Relaxed surfaces of Pd4TlSb12 (Im-3)

Miller indices refer to the conventional cell with roughly a = 9.6 Å. A slab's termination, or an adsorbate's site, needn't be the most stable one. Unless it was free, the lattice is the bulk crystal's, which may come from another functional.

A (100) slab (12 Pd, 36 Sb and 3 Tl atoms), relaxed in r2SCAN with the first 17 atoms held:
51
Lattice="9.5581 0 0 0 9.5581 0 0 0 27.2631" pbc="T T F"
Sb 3.305 1.481 11.979
Sb 6.253 1.481 11.979
Tl 4.779 4.779 11.979
Sb 3.305 8.077 11.979
Sb 6.253 8.077 11.979
Sb 0 1.474 13.46
Sb 1.481 4.779 13.453
Sb 8.077 4.779 13.453
Sb 0 8.084 13.46
Pd 2.39 2.39 14.369
Pd 7.169 2.39 14.369
Pd 2.39 7.169 14.369
Pd 7.169 7.169 14.369
Sb 3.298 0 15.284
Sb 6.26 0 15.284
Sb 4.779 3.305 15.277
Sb 4.779 6.253 15.277
Tl 0 0 7.298
Sb 1.475 3.316 7.307
Sb 8.083 3.316 7.307
Sb 1.475 6.242 7.307
Sb 8.083 6.242 7.307
Sb 3.344 0 8.607
Sb 6.214 0 8.607
Sb 4.779 3.336 8.669
Sb 4.779 6.222 8.669
Pd 2.406 2.391 9.678
Pd 7.152 2.391 9.678
Pd 2.406 7.168 9.678
Pd 7.152 7.168 9.678
Sb 1.486 4.779 10.426
Sb 8.072 4.779 10.426
Sb 0 1.453 10.504
Sb 0 8.105 10.504
Sb 1.452 3.336 16.66
Sb 8.107 3.336 16.66
Sb 1.452 6.222 16.66
Sb 8.107 6.222 16.66
Tl 0 0 16.965
Sb 3.299 0 18.326
Sb 6.259 0 18.326
Sb 4.779 3.306 18.273
Sb 4.779 6.252 18.273
Pd 2.299 2.412 18.917
Pd 7.259 2.412 18.917
Pd 2.299 7.146 18.917
Pd 7.259 7.146 18.917
Sb 0 1.454 19.901
Sb 1.43 4.779 19.897
Sb 8.128 4.779 19.897
Sb 0 8.105 19.901

A (110) slab (8 Pd, 24 Sb and 2 Tl atoms), relaxed in r2SCAN with the first 14 atoms held:
34
Lattice="8.2776 0 0 -2.7592 7.8042 0 0 0 26.8749" pbc="T T F"
Sb 3.812 1.352 10.822
Sb 5.514 3.759 10.822
Pd 1.38 1.951 11.869
Sb 1.706 4.647 11.864
Pd 4.139 5.853 11.869
Sb -1.706 7.059 11.874
Sb 5.522 0.143 12.916
Sb 7.224 2.55 12.916
Sb -0.004 5.856 13.959
Sb 2.755 2.091 14.206
Sb 4.465 4.509 14.206
Tl 0 0 15.249
Pd 4.139 0 15.249
Pd -1.38 3.902 15.249
Sb 1.931 0.42 7.345
Sb 5.999 1.611 7.309
Sb 5.766 5.844 7.345
Tl 3.428 3.429 8.013
Pd 4.239 0.013 8.637
Pd 6.919 3.803 8.637
Sb 0.169 1.684 9.329
Sb 3.987 7.084 9.329
Sb 0.034 5.829 9.695
Sb 1.042 3.345 16.253
Sb 2.712 5.707 16.253
Sb 5.556 1.924 16.642
Sb -1.575 5.173 17.653
Sb 0.116 7.564 17.653
Sb 7.483 0.562 18.378
Pd 1.526 1.939 18.356
Pd 4.199 5.719 18.356
Sb 3.897 3.098 18.786
Sb 0.233 3.926 19.586
Sb 1.894 6.276 19.586

A (301) slab (16 Pd, 48 Sb and 4 Tl atoms), relaxed in r2SCAN with the first 28 atoms held:
68
Lattice="9.5581 0 0 4.7791 15.1127 0 0 0 28.11" pbc="T T F"
Sb 4.779 11.735 11.629
Sb 9.558 6.626 11.842
Tl 4.779 3.023 12.202
Pd 7.169 10.579 12.202
Pd 11.948 10.579 12.202
Sb 4.779 14.532 12.562
Sb 9.558 9.423 12.775
Sb 3.305 6.152 13.245
Sb 6.253 6.152 13.245
Sb 1.481 2.556 13.6
Sb 8.077 2.556 13.6
Pd 2.39 0 13.713
Pd 7.169 0 13.713
Sb 8.077 12.556 13.826
Sb 11.039 12.556 13.826
Sb 3.305 8.961 14.182
Sb 6.253 8.961 14.182
Sb 9.558 5.69 14.652
Sb 4.779 0.581 14.865
Pd 2.39 4.534 15.225
Pd 7.169 4.534 15.225
Tl 4.779 12.09 15.225
Sb 9.558 8.486 15.584
Sb 4.779 3.378 15.797
Sb 1.474 0.106 16.268
Sb 8.084 0.106 16.268
Sb 8.077 11.624 16.623
Sb 11.039 11.624 16.623
Sb 1.444 2.986 7.487
Sb 8.115 2.986 7.487
Sb 8.071 5.809 8.223
Sb 11.045 5.809 8.223
Sb 4.779 2.511 9.061
Tl 9.558 8.942 9.227
Pd 2.304 1.485 9.497
Pd 7.255 1.485 9.497
Sb 4.779 5.37 9.454
Sb 9.558 0.108 9.721
Sb 8.096 12.118 10.175
Sb 11.02 12.118 10.175
Sb 3.351 8.615 10.54
Sb 6.207 8.615 10.54
Sb 1.453 3.561 10.768
Sb 8.105 3.561 10.768
Pd 2.426 6.026 10.77
Pd 7.132 6.026 10.77
Sb 8.108 14.846 11.166
Sb 11.009 14.846 11.166
Pd 7.11 9.087 16.617
Pd 12.006 9.087 16.617
Sb 3.285 6.499 16.982
Sb 6.273 6.499 16.982
Sb 1.458 2.898 17.065
Sb 8.1 2.898 17.065
Sb 9.558 14.736 17.693
Sb 4.779 9.686 17.793
Pd 7.105 13.625 18.07
Pd 12.011 13.625 18.07
Sb 4.779 2.463 18.627
Sb 4.779 12.426 18.628
Tl 9.558 5.662 18.829
Pd 2.304 2.989 19.496
Pd 7.254 2.989 19.496
Sb 3.33 5.463 19.735
Sb 6.228 5.463 19.735
Sb 1.411 0.45 19.851
Sb 8.147 0.45 19.851
Sb 9.558 3.121 20.847
